Relaxed crystal structures

CuNb4Te2Se6 (C2/m), relaxed in r2SCAN+rVV10:
{"group": "C2/m", "cell": {"a": 27.001, "b": 3.544, "c": 6.105, "beta": 101.1}, "sites": [["Cu", "2a", 0, 0, 0], ["Nb", "4i", 0.118, 0, 0.0999], ["Nb", "4i", 0.3818, 0, 0.3855], ["Te", "4i", 0.191, 0, 0.8362], ["Se", "4i", 0.0563, 0, 0.7125], ["Se", "4i", 0.3212, 0, 0.6741], ["Se", "4i", 0.4435, 0, 0.7749]]}

MnAsSe4 (C2/m), relaxed in r2SCAN+rVV10:
{"group": "C2/m", "cell": {"a": 12.045, "b": 3.581, "c": 6.279, "beta": 99.1}, "sites": [["Mn", "2a", 0, 0, 0], ["As", "2d", 0, 0.5, 0.5], ["Se", "4i", 0.1239, 0, 0.3515], ["Se", "4i", 0.3814, 0, 0.1196]]}

Fe2VSe3 (P21/m), relaxed in r2SCAN+rVV10:
{"group": "P2_1/m", "cell": {"a": 7.175, "b": 3.602, "c": 9.558, "beta": 100.56}, "sites": [["Fe", "2e", 0.0539, 0.25, 0.4352], ["Fe", "2e", 0.6158, 0.25, 0.09], ["V", "2e", 0.2273, 0.25, 0.7104], ["Se", "2e", 0.5701, 0.25, 0.8326], ["Se", "2e", 0.7124, 0.25, 0.4771], ["Se", "2e", 0.9471, 0.25, 0.1759]]}
